Relaxed structures from a DFT study of Cu at the coincidence interface of Mo(110) with β-Si3N4(0001)

They can include metastable forms and reference structures, such as a clean host or a free molecule. Learned potentials proposed many of the starting structures, and made any amorphous part.

A periodic cell (CuMo89N64Si48), relaxed in r2SCAN with the first 43 atoms held:
202
Lattice="0 7.7175 0 -13.6428 0 0 -1.589 -1.1952 25.0863" pbc="T T T"
Mo -8.42 0.877 0.298
Mo -11.044 1.123 0.42
Mo -5.679 1.087 0.377
Mo -12.134 3.573 0.398
Mo -6.43 3.648 0.365
Mo -1.152 3.65 0.389
Mo -9.145 3.692 0.401
Mo -12.894 6.326 0.419
Mo -1.97 6.362 0.403
Mo -0.095 1.065 0.539
Mo -3.803 3.901 0.468
Mo -4.747 6.328 0.488
Mo -2.956 1.171 0.599
Mo -10.226 6.048 0.669
Mo -7.429 6.262 0.733
N -11.529 1.501 22.033
N -2.222 1.028 22.066
N -6.637 1.457 22.091
Si -14.833 2.458 22.116
N -9.056 4.964 22.099
N -4.761 5.199 22.065
N -13.46 5.405 22.12
Si -10.848 -0.092 22.189
Si -8.401 1.648 22.213
Si -4.013 3.615 22.18
N -2.261 3.849 22.215
Si -1.586 5.47 22.223
Si -7.99 6.339 22.232
N -9.079 0.025 22.329
N -4.514 -0.034 23.431
Si -12.052 2.371 23.426
N -13.751 2.521 23.428
Si -2.784 0.249 23.51
Si -5.623 1.343 23.496
Si -12.49 5.491 23.542
Si -5.175 6.053 23.508
N -11.491 -0.788 23.635
N -8.998 2.539 23.582
N -4.45 2.666 23.573
N -11.335 4.028 23.596
Si -9.538 4.213 23.588
N -6.906 6.341 23.62
N -2.11 6.243 23.74
Mo -10.147 2.358 2.582
Mo -7.405 2.405 2.607
Mo -13.805 4.977 2.604
Mo -11.975 7.518 2.646
Mo -6.495 -0.104 2.725
Mo -12.897 2.395 2.703
Mo -4.698 2.442 2.681
Mo -1.969 2.447 2.661
Mo -11.072 4.912 2.689
Mo -8.306 4.928 2.749
Mo -5.589 4.97 2.728
Mo -2.878 5.015 2.679
Mo -1.066 7.54 2.675
Mo -9.243 7.55 2.685
Mo -3.807 7.561 2.682
Mo -13.789 1.123 4.893
Mo -11.056 1.106 4.904
Mo -8.34 1.119 4.895
Mo -5.595 1.131 4.9
Mo -2.87 1.127 4.909
Mo -11.976 3.671 4.898
Mo -9.237 3.669 4.902
Mo -6.503 3.683 4.919
Mo -3.769 3.704 4.918
Mo -1.058 3.707 4.91
Mo -12.879 6.258 4.893
Mo -10.155 6.256 4.906
Mo -7.423 6.265 4.926
Mo -4.696 6.264 4.925
Mo -1.96 6.275 4.907
Mo -11.967 -0.168 7.125
Mo -9.225 -0.16 7.127
Mo -6.503 -0.153 7.142
Mo -1.066 -0.15 7.146
Mo -12.877 2.412 7.129
Mo -10.14 2.403 7.12
Mo -7.396 2.417 7.138
Mo -4.671 2.423 7.132
Mo -1.956 2.415 7.136
Mo -13.785 4.982 7.147
Mo -11.059 4.973 7.13
Mo -8.318 4.975 7.142
Mo -3.772 -0.152 7.15
Mo -5.585 5 7.156
Mo -2.869 4.999 7.153
Mo -11.055 1.142 9.335
Mo -8.299 1.141 9.349
Mo -9.22 3.694 9.343
Mo -12.865 6.27 9.338
Mo -5.589 1.093 9.39
Mo -2.914 1.139 9.413
Mo -13.803 1.17 9.353
Mo -11.936 3.672 9.389
Mo -6.455 3.687 9.366
Mo -3.727 3.738 9.369
Mo -1.061 3.721 9.383
Mo -10.141 6.236 9.365
Mo -7.394 6.27 9.365
Mo -4.704 6.264 9.409
Mo -1.966 6.294 9.408
Mo -9.158 -0.155 11.409
Cu -4.724 2.524 11.436
Mo -12.007 -0.128 11.468
Mo -7.391 2.439 11.527
Mo -13.589 4.975 11.503
Mo -1.05 -0.168 11.551
Mo -12.902 2.364 11.587
Mo -10.163 2.35 11.601
Mo -8.279 4.842 11.562
Mo -10.953 5.036 11.607
Mo -2.885 5.012 11.646
Mo -5.638 5.102 11.615
Mo -3.743 -0.11 11.675
Mo -6.422 -0.042 11.654
Mo -2.007 2.281 11.678
N -2.413 0.693 13.105
N -11.568 1.404 13.33
N -2.41 3.62 13.308
N -6.82 1.328 13.456
Si -4.154 3.489 13.458
N -9.178 4.969 13.513
N -4.702 5.139 13.507
Si -1.315 6.146 13.476
Si -10.914 -0.325 13.569
Si -8.555 1.586 13.586
Si -14.346 3.348 13.579
Si -8.051 6.316 13.579
N -9.188 -0.051 13.667
N -13.69 4.99 13.796
N -4.632 -0.013 14.72
Si -2.879 0.252 14.787
Si -5.733 1.37 14.835
Si -12.068 2.211 14.838
N -11.386 3.837 14.843
N -4.631 2.731 14.937
Si -9.637 4.062 14.903
Si -5.276 6.067 14.853
N -13.811 2.452 14.959
N -8.935 2.468 15.02
Si -12.458 5.199 15.014
N -7.035 6.25 14.982
N -2.055 6.44 14.988
N -11.473 6.643 15.024
N -2.353 1.078 16.271
N -11.613 1.39 16.326
N -6.648 1.414 16.347
Si -1.247 2.445 16.319
Si -4.062 3.647 16.329
N -2.295 3.87 16.259
N -4.797 5.253 16.333
Si -10.878 -0.206 16.421
N -9.119 -0.018 16.402
Si -8.404 1.598 16.421
N -9.136 4.891 16.374
N -13.453 5.288 16.446
Si -1.573 5.481 16.369
Si -8.06 6.284 16.408
N -4.581 0 17.732
Si -2.824 0.204 17.738
Si -5.628 1.42 17.769
Si -12.128 2.261 17.754
N -13.901 2.4 17.768
N -4.561 2.828 17.788
N -11.406 3.872 17.794
Si -9.64 4.059 17.819
Si -5.296 6.103 17.777
N -7.061 6.271 17.837
N -2.065 6.326 17.812
N -8.878 2.466 17.852
Si -12.45 5.293 17.86
N -11.384 6.699 17.87
N -2.297 1.025 19.195
N -11.614 1.436 19.205
N -6.606 1.458 19.228
Si -1.238 2.439 19.213
Si -4.041 3.662 19.24
N -2.281 3.861 19.229
N -4.805 5.253 19.219
Si -10.851 -0.155 19.29
N -9.09 0.019 19.319
Si -8.37 1.629 19.293
N -9.112 4.905 19.253
N -13.444 5.341 19.287
Si -1.574 5.476 19.274
Si -8.045 6.312 19.294
Si -2.804 0.189 20.647
Si -12.107 2.318 20.622
N -13.873 2.445 20.636
N -11.364 -0.965 20.747
N -4.565 -0.001 20.674
Si -5.61 1.425 20.662
N -8.866 2.481 20.729
N -4.524 2.81 20.687
N -11.388 3.929 20.713
Si -9.61 4.086 20.706
Si -12.433 5.351 20.708
Si -5.283 6.1 20.666
N -7.041 6.307 20.727
N -2.079 6.302 20.729

A periodic cell (CuMo89N64Si48), relaxed in r2SCAN with the first 43 atoms held:
202
Lattice="0 7.7175 0 -13.6428 0 0 -1.589 -1.1952 25.0863" pbc="T T T"
Mo -8.42 0.877 0.298
Mo -11.044 1.123 0.42
Mo -5.679 1.087 0.377
Mo -12.134 3.573 0.398
Mo -6.43 3.648 0.365
Mo -1.152 3.65 0.389
Mo -9.145 3.692 0.401
Mo -12.894 6.326 0.419
Mo -1.97 6.362 0.403
Mo -0.095 1.065 0.539
Mo -3.803 3.901 0.468
Mo -4.747 6.328 0.488
Mo -2.956 1.171 0.599
Mo -10.226 6.048 0.669
Mo -7.429 6.262 0.733
N -11.529 1.501 22.033
N -2.222 1.028 22.066
N -6.637 1.457 22.091
Si -14.833 2.458 22.116
N -9.056 4.964 22.099
N -4.761 5.199 22.065
N -13.46 5.405 22.12
Si -10.848 -0.092 22.189
Si -8.401 1.648 22.213
Si -4.013 3.615 22.18
N -2.261 3.849 22.215
Si -1.586 5.47 22.223
Si -7.99 6.339 22.232
N -9.079 0.025 22.329
N -4.514 -0.034 23.431
Si -12.052 2.371 23.426
N -13.751 2.521 23.428
Si -2.784 0.249 23.51
Si -5.623 1.343 23.496
Si -12.49 5.491 23.542
Si -5.175 6.053 23.508
N -11.491 -0.788 23.635
N -8.998 2.539 23.582
N -4.45 2.666 23.573
N -11.335 4.028 23.596
Si -9.538 4.213 23.588
N -6.906 6.341 23.62
N -2.11 6.243 23.74
Mo -10.152 2.349 2.579
Mo -7.407 2.392 2.604
Mo -0.167 4.966 2.606
Mo -11.981 7.509 2.647
Mo -6.498 -0.115 2.724
Mo -12.9 2.384 2.7
Mo -4.701 2.432 2.678
Mo -1.97 2.437 2.663
Mo -11.077 4.904 2.685
Mo -8.31 4.917 2.747
Mo -5.592 4.959 2.728
Mo -2.881 5.003 2.679
Mo -9.247 7.54 2.688
Mo -3.805 7.547 2.684
Mo -1.069 7.53 2.675
Mo -13.798 1.1 4.894
Mo -11.066 1.087 4.904
Mo -8.35 1.099 4.891
Mo -5.599 1.11 4.897
Mo -2.873 1.104 4.917
Mo -11.987 3.649 4.9
Mo -9.244 3.651 4.888
Mo -6.51 3.665 4.916
Mo -3.773 3.679 4.919
Mo -1.063 3.681 4.908
Mo -12.886 6.237 4.893
Mo -10.164 6.234 4.9
Mo -7.426 6.246 4.924
Mo -4.7 6.243 4.922
Mo -1.965 6.247 4.915
Mo -11.979 -0.204 7.123
Mo -9.241 -0.194 7.122
Mo -6.512 -0.186 7.148
Mo -1.055 -0.181 7.141
Mo -12.885 2.38 7.137
Mo -10.159 2.372 7.11
Mo -7.413 2.388 7.121
Mo -4.679 2.392 7.131
Mo -13.798 4.946 7.145
Mo -11.069 4.934 7.119
Mo -8.353 4.954 7.132
Mo -3.771 -0.187 7.15
Mo -1.955 2.383 7.158
Mo -5.586 4.963 7.151
Mo -2.868 4.971 7.162
Mo -5.615 1.033 9.325
Mo -11.047 1.116 9.346
Mo -8.327 1.107 9.331
Mo -9.238 3.66 9.333
Mo -6.522 3.68 9.3
Mo -12.886 6.207 9.301
Mo -13.757 1.106 9.414
Mo -2.877 1.071 9.378
Mo -11.951 3.637 9.38
Mo -3.768 3.678 9.393
Mo -1.058 3.676 9.409
Mo -10.18 6.211 9.367
Mo -7.417 6.219 9.365
Mo -4.718 6.231 9.431
Mo -1.982 6.249 9.434
Cu -11.994 -0.348 11.39
Mo -9.198 -0.182 11.39
Mo -4.739 2.398 11.368
Mo -1.054 -0.176 11.528
Mo -7.401 2.398 11.498
Mo -13.547 4.973 11.51
Mo -6.496 -0.101 11.639
Mo -12.901 2.337 11.627
Mo -10.23 2.328 11.581
Mo -8.31 4.812 11.562
Mo -10.915 4.959 11.608
Mo -5.655 5.016 11.642
Mo -2.044 2.264 11.736
Mo -2.873 4.987 11.66
Mo -3.793 -0.09 11.767
N -2.352 0.662 13.138
Si -11.031 -0.122 13.445
N -11.537 1.579 13.401
N -2.365 3.636 13.361
N -6.821 1.314 13.456
Si -4.115 3.512 13.498
N -9.169 4.993 13.502
N -4.675 5.181 13.498
Si -1.38 6.106 13.453
N -9.251 -0.008 13.627
Si -8.556 1.609 13.581
Si -14.305 3.367 13.603
Si -8.085 6.37 13.57
N -13.677 5.025 13.776
N -4.613 0.018 14.701
Si -2.85 0.258 14.807
Si -5.721 1.401 14.831
Si -5.278 6.1 14.847
Si -12.034 2.321 14.894
N -11.374 3.944 14.877
Si -9.626 4.11 14.905
N -11.529 6.767 14.924
N -13.782 2.508 15
N -8.928 2.51 15.011
N -4.63 2.77 14.972
Si -12.459 5.295 14.993
N -7.043 6.286 14.967
N -2.053 6.439 14.994
N -2.332 1.094 16.281
N -6.643 1.436 16.343
N -11.585 1.454 16.347
Si -1.237 2.474 16.337
N -2.292 3.893 16.287
N -4.801 5.286 16.331
Si -10.885 -0.155 16.366
N -9.118 0.016 16.374
Si -8.401 1.63 16.41
Si -4.061 3.68 16.351
N -9.127 4.928 16.378
N -13.445 5.338 16.436
Si -1.565 5.501 16.377
Si -8.056 6.322 16.403
N -4.576 0.025 17.73
Si -2.818 0.223 17.745
Si -5.626 1.443 17.768
Si -12.12 2.293 17.775
N -13.894 2.425 17.786
N -8.871 2.493 17.847
N -4.561 2.851 17.801
N -11.401 3.903 17.808
Si -9.635 4.086 17.817
Si -12.443 5.326 17.847
Si -5.295 6.129 17.778
N -7.059 6.301 17.836
N -2.065 6.344 17.819
N -11.38 6.735 17.828
N -2.295 1.039 19.203
N -11.609 1.452 19.212
N -6.605 1.471 19.226
Si -1.236 2.454 19.223
Si -4.04 3.679 19.249
N -2.28 3.876 19.241
N -4.805 5.271 19.219
Si -10.848 -0.14 19.27
N -9.089 0.036 19.308
Si -8.369 1.645 19.287
N -9.108 4.923 19.256
N -13.438 5.363 19.28
Si -1.57 5.49 19.275
Si -8.043 6.33 19.292
Si -2.804 0.194 20.648
Si -12.104 2.326 20.628
N -13.87 2.454 20.643
N -11.36 -0.956 20.733
N -4.565 0.007 20.675
Si -5.611 1.432 20.661
N -8.864 2.488 20.729
N -4.526 2.818 20.689
N -11.387 3.937 20.718
Si -9.609 4.093 20.704
Si -12.43 5.36 20.703
Si -5.283 6.108 20.669
N -7.042 6.317 20.729
N -2.078 6.309 20.733

A periodic cell (CuMo89N64Si48), relaxed in r2SCAN with the first 43 atoms held:
202
Lattice="0 7.7175 0 -13.6428 0 0 -1.589 -1.1952 25.0863" pbc="T T T"
Mo -8.42 0.877 0.298
Mo -11.044 1.123 0.42
Mo -5.679 1.087 0.377
Mo -12.134 3.573 0.398
Mo -6.43 3.648 0.365
Mo -1.152 3.65 0.389
Mo -9.145 3.692 0.401
Mo -12.894 6.326 0.419
Mo -1.97 6.362 0.403
Mo -0.095 1.065 0.539
Mo -3.803 3.901 0.468
Mo -4.747 6.328 0.488
Mo -2.956 1.171 0.599
Mo -10.226 6.048 0.669
Mo -7.429 6.262 0.733
N -11.529 1.501 22.033
N -2.222 1.028 22.066
N -6.637 1.457 22.091
Si -14.833 2.458 22.116
N -9.056 4.964 22.099
N -4.761 5.199 22.065
N -13.46 5.405 22.12
Si -10.848 -0.092 22.189
Si -8.401 1.648 22.213
Si -4.013 3.615 22.18
N -2.261 3.849 22.215
Si -1.586 5.47 22.223
Si -7.99 6.339 22.232
N -9.079 0.025 22.329
N -4.514 -0.034 23.431
Si -12.052 2.371 23.426
N -13.751 2.521 23.428
Si -2.784 0.249 23.51
Si -5.623 1.343 23.496
Si -12.49 5.491 23.542
Si -5.175 6.053 23.508
N -11.491 -0.788 23.635
N -8.998 2.539 23.582
N -4.45 2.666 23.573
N -11.335 4.028 23.596
Si -9.538 4.213 23.588
N -6.906 6.341 23.62
N -2.11 6.243 23.74
Mo -10.153 2.354 2.581
Mo -7.411 2.4 2.609
Mo -0.169 4.974 2.603
Mo -11.981 7.513 2.648
Mo -6.502 -0.107 2.723
Mo -12.901 2.389 2.703
Mo -4.703 2.437 2.674
Mo -1.972 2.443 2.659
Mo -11.078 4.907 2.689
Mo -8.314 4.925 2.748
Mo -5.597 4.967 2.729
Mo -2.883 5.009 2.679
Mo -9.25 7.546 2.689
Mo -1.068 7.535 2.676
Mo -3.81 7.554 2.686
Mo -13.801 1.111 4.895
Mo -11.066 1.097 4.907
Mo -8.355 1.106 4.896
Mo -5.61 1.12 4.899
Mo -2.879 1.117 4.91
Mo -11.989 3.661 4.898
Mo -9.251 3.663 4.903
Mo -6.514 3.676 4.911
Mo -3.78 3.692 4.911
Mo -1.061 3.694 4.912
Mo -12.885 6.247 4.898
Mo -10.168 6.247 4.913
Mo -7.435 6.256 4.927
Mo -4.706 6.255 4.918
Mo -1.968 6.259 4.912
Mo -11.982 -0.177 7.136
Mo -9.244 -0.175 7.138
Mo -3.78 -0.169 7.141
Mo -1.064 -0.17 7.136
Mo -12.875 2.393 7.149
Mo -10.161 2.39 7.126
Mo -7.424 2.402 7.124
Mo -4.691 2.405 7.124
Mo -1.974 2.41 7.137
Mo -11.076 4.958 7.13
Mo -8.347 4.965 7.132
Mo -6.52 -0.178 7.154
Mo -13.794 4.968 7.155
Mo -5.608 4.98 7.153
Mo -2.876 4.986 7.153
Mo -5.628 1.059 9.318
Mo -9.249 3.677 9.341
Mo -6.527 3.694 9.294
Mo -12.876 6.255 9.341
Mo -11.033 1.092 9.401
Mo -8.325 1.126 9.353
Mo -2.894 1.09 9.367
Mo -13.829 1.168 9.366
Mo -11.953 3.656 9.387
Mo -3.784 3.709 9.379
Mo -1.076 3.7 9.39
Mo -10.171 6.205 9.386
Mo -4.718 6.236 9.419
Mo -7.443 6.26 9.421
Mo -1.99 6.274 9.417
Cu -9.247 -0.204 11.423
Mo -4.75 2.441 11.356
Mo -12.107 -0.099 11.514
Mo -7.413 2.417 11.503
Mo -13.6 4.973 11.494
Mo -1.033 -0.159 11.567
Mo -6.419 -0.099 11.626
Mo -12.896 2.39 11.585
Mo -10.201 2.404 11.614
Mo -8.277 4.796 11.552
Mo -10.954 5.019 11.626
Mo -3.823 -0.046 11.719
Mo -2.074 2.295 11.709
Mo -5.664 5.023 11.66
Mo -2.865 5.007 11.654
N -2.374 0.682 13.121
N -11.548 1.381 13.296
N -6.815 1.328 13.437
N -2.371 3.652 13.358
Si -10.864 -0.381 13.548
Si -4.115 3.514 13.498
N -9.166 5.015 13.489
N -4.676 5.182 13.505
Si -1.357 6.099 13.466
Si -7.996 6.349 13.545
N -9.158 -0.039 13.613
Si -8.555 1.603 13.578
Si -14.316 3.353 13.589
N -13.673 5.001 13.786
N -4.612 0.013 14.719
Si -2.853 0.256 14.793
Si -5.718 1.395 14.823
Si -12.043 2.203 14.82
N -11.37 3.839 14.815
Si -9.621 4.086 14.883
Si -5.257 6.094 14.864
N -13.785 2.452 14.963
N -8.921 2.489 15.012
N -4.626 2.763 14.969
Si -12.445 5.205 15.007
N -7.016 6.256 14.981
N -2.048 6.437 14.993
N -11.443 6.639 15.021
N -2.333 1.083 16.275
N -11.595 1.394 16.317
N -6.636 1.427 16.339
Si -1.229 2.45 16.321
Si -4.049 3.664 16.35
N -2.278 3.875 16.274
N -4.776 5.274 16.341
Si -10.86 -0.201 16.414
N -9.102 -0.006 16.385
Si -8.39 1.612 16.412
N -9.125 4.903 16.364
N -13.438 5.295 16.44
Si -1.559 5.486 16.372
Si -8.044 6.294 16.399
N -4.571 0.012 17.734
Si -2.813 0.211 17.739
Si -12.115 2.265 17.747
Si -5.62 1.431 17.766
N -13.887 2.404 17.771
N -8.868 2.474 17.845
N -4.554 2.839 17.8
N -11.394 3.877 17.784
Si -9.628 4.066 17.809
Si -5.286 6.116 17.782
N -7.053 6.279 17.836
N -2.053 6.333 17.814
Si -12.438 5.298 17.855
N -11.371 6.705 17.865
N -2.29 1.03 19.198
N -11.606 1.441 19.202
N -6.601 1.463 19.224
Si -1.23 2.443 19.214
Si -4.035 3.669 19.249
N -2.274 3.866 19.234
N -9.105 4.909 19.248
N -4.798 5.262 19.223
Si -10.844 -0.15 19.288
N -9.085 0.024 19.314
Si -8.364 1.634 19.289
N -13.435 5.345 19.283
Si -1.566 5.481 19.274
Si -8.04 6.317 19.291
Si -2.801 0.191 20.646
Si -12.103 2.32 20.62
N -13.869 2.447 20.638
N -11.361 -0.962 20.744
N -4.563 0.003 20.675
Si -5.608 1.427 20.661
N -8.863 2.483 20.727
N -4.523 2.813 20.69
N -11.384 3.932 20.711
Si -9.606 4.088 20.702
Si -12.429 5.353 20.707
Si -5.281 6.104 20.669
N -7.04 6.31 20.728
N -2.075 6.305 20.73

A periodic cell (CuMo89N64Si48), relaxed in r2SCAN with the first 43 atoms held:
202
Lattice="0 7.7175 0 -13.6428 0 0 -1.589 -1.1952 25.0863" pbc="T T T"
Mo -8.42 0.877 0.298
Mo -11.044 1.123 0.42
Mo -5.679 1.087 0.377
Mo -12.134 3.573 0.398
Mo -6.43 3.648 0.365
Mo -1.152 3.65 0.389
Mo -9.145 3.692 0.401
Mo -12.894 6.326 0.419
Mo -1.97 6.362 0.403
Mo -0.095 1.065 0.539
Mo -3.803 3.901 0.468
Mo -4.747 6.328 0.488
Mo -2.956 1.171 0.599
Mo -10.226 6.048 0.669
Mo -7.429 6.262 0.733
N -11.529 1.501 22.033
N -2.222 1.028 22.066
N -6.637 1.457 22.091
Si -14.833 2.458 22.116
N -9.056 4.964 22.099
N -4.761 5.199 22.065
N -13.46 5.405 22.12
Si -10.848 -0.092 22.189
Si -8.401 1.648 22.213
Si -4.013 3.615 22.18
N -2.261 3.849 22.215
Si -1.586 5.47 22.223
Si -7.99 6.339 22.232
N -9.079 0.025 22.329
N -4.514 -0.034 23.431
Si -12.052 2.371 23.426
N -13.751 2.521 23.428
Si -2.784 0.249 23.51
Si -5.623 1.343 23.496
Si -12.49 5.491 23.542
Si -5.175 6.053 23.508
N -11.491 -0.788 23.635
N -8.998 2.539 23.582
N -4.45 2.666 23.573
N -11.335 4.028 23.596
Si -9.538 4.213 23.588
N -6.906 6.341 23.62
N -2.11 6.243 23.74
Mo -10.161 2.356 2.578
Mo -7.415 2.399 2.606
Mo -0.174 4.974 2.603
Mo -11.988 7.515 2.643
Mo -6.504 -0.108 2.718
Mo -12.909 2.391 2.698
Mo -4.709 2.438 2.676
Mo -1.98 2.447 2.656
Mo -11.085 4.908 2.682
Mo -8.316 4.923 2.746
Mo -5.6 4.965 2.725
Mo -2.888 5.011 2.679
Mo -9.253 7.546 2.681
Mo -1.077 7.536 2.672
Mo -3.816 7.556 2.68
Mo -13.82 1.114 4.882
Mo -11.079 1.098 4.895
Mo -8.36 1.111 4.88
Mo -5.616 1.121 4.893
Mo -2.894 1.117 4.91
Mo -12 3.662 4.894
Mo -9.262 3.662 4.888
Mo -6.523 3.672 4.911
Mo -3.792 3.692 4.912
Mo -1.079 3.695 4.906
Mo -12.903 6.247 4.884
Mo -10.181 6.25 4.898
Mo -7.444 6.255 4.923
Mo -4.718 6.255 4.918
Mo -1.985 6.261 4.907
Mo -12.014 -0.168 7.107
Mo -9.262 -0.174 7.112
Mo -6.532 -0.178 7.148
Mo -3.798 -0.17 7.142
Mo -1.081 -0.174 7.137
Mo -12.915 2.4 7.116
Mo -10.171 2.389 7.111
Mo -7.444 2.406 7.128
Mo -4.712 2.404 7.13
Mo -1.997 2.41 7.135
Mo -13.822 4.972 7.138
Mo -11.091 4.963 7.111
Mo -8.356 4.957 7.105
Mo -5.61 4.976 7.148
Mo -2.898 4.986 7.157
Mo -11.103 1.12 9.321
Mo -8.35 1.114 9.341
Mo -5.642 1.054 9.319
Mo -6.563 3.697 9.304
Mo -12.88 6.236 9.338
Mo -10.149 6.262 9.267
Mo -2.918 1.087 9.37
Mo -13.861 1.158 9.354
Mo -11.993 3.632 9.353
Mo -9.298 3.688 9.37
Mo -3.809 3.699 9.394
Mo -1.103 3.702 9.386
Mo -7.455 6.232 9.353
Mo -4.751 6.239 9.442
Mo -2.021 6.277 9.416
Mo -9.257 -0.188 11.427
Mo -4.773 2.431 11.371
Cu -11.032 5.051 11.365
Mo -1.043 -0.165 11.536
Mo -12.029 -0.108 11.452
Mo -7.429 2.408 11.503
Mo -13.686 4.993 11.456
Mo -6.515 -0.088 11.626
Mo -10.179 2.289 11.6
Mo -12.908 2.395 11.553
Mo -8.336 4.809 11.619
Mo -5.707 5.045 11.646
Mo -2.114 2.263 11.731
Mo -2.857 5.011 11.665
Mo -3.802 -0.079 11.777
N -2.334 0.675 13.137
N -11.552 1.415 13.348
N -2.354 3.65 13.362
N -6.794 1.326 13.453
Si -4.103 3.52 13.497
N -4.658 5.19 13.491
Si -1.325 6.109 13.468
Si -10.903 -0.283 13.564
Si -8.536 1.576 13.596
Si -14.292 3.362 13.577
N -8.925 4.909 13.575
Si -7.952 6.345 13.6
N -9.161 -0.072 13.672
N -13.64 5.006 13.768
N -4.573 0.025 14.702
Si -2.816 0.259 14.804
Si -5.694 1.4 14.833
N -11.323 3.852 14.834
Si -12.021 2.233 14.851
Si -9.569 4.063 14.916
Si -5.218 6.105 14.866
N -8.916 2.45 15.032
N -13.764 2.478 14.968
N -4.61 2.774 14.973
Si -12.413 5.205 14.992
N -6.961 6.306 15.021
N -2.016 6.439 14.997
N -11.43 6.647 15.007
N -2.306 1.088 16.28
N -11.581 1.392 16.332
N -6.614 1.427 16.348
Si -1.207 2.461 16.324
N -2.259 3.88 16.28
N -4.745 5.283 16.345
Si -10.843 -0.205 16.416
N -9.083 -0.02 16.41
Si -8.372 1.594 16.429
Si -4.028 3.67 16.355
N -9.085 4.892 16.388
N -13.411 5.291 16.432
Si -1.531 5.486 16.374
Si -8.015 6.291 16.421
N -4.55 0.017 17.734
Si -2.792 0.213 17.741
Si -5.602 1.434 17.773
Si -12.099 2.263 17.759
N -13.871 2.409 17.776
N -4.538 2.844 17.803
N -11.376 3.873 17.796
Si -9.61 4.06 17.823
Si -5.264 6.12 17.787
N -2.031 6.336 17.813
N -8.854 2.465 17.855
Si -12.421 5.293 17.853
N -7.029 6.28 17.856
N -11.357 6.701 17.865
N -2.278 1.032 19.2
N -11.597 1.436 19.211
N -6.589 1.462 19.228
Si -1.219 2.446 19.216
N -2.263 3.868 19.237
N -4.781 5.265 19.228
Si -10.834 -0.155 19.29
N -9.074 0.02 19.324
Si -8.354 1.629 19.296
Si -4.022 3.672 19.253
N -9.092 4.907 19.258
N -13.424 5.343 19.281
Si -1.553 5.482 19.274
Si -8.027 6.314 19.3
Si -2.794 0.191 20.646
Si -12.099 2.319 20.623
N -13.864 2.448 20.642
N -11.356 -0.965 20.746
N -4.556 0.004 20.676
Si -5.602 1.428 20.665
N -8.859 2.481 20.73
N -4.517 2.813 20.691
N -11.379 3.93 20.714
Si -9.602 4.086 20.706
Si -12.425 5.351 20.708
Si -5.274 6.105 20.671
N -7.032 6.31 20.736
N -2.068 6.306 20.728
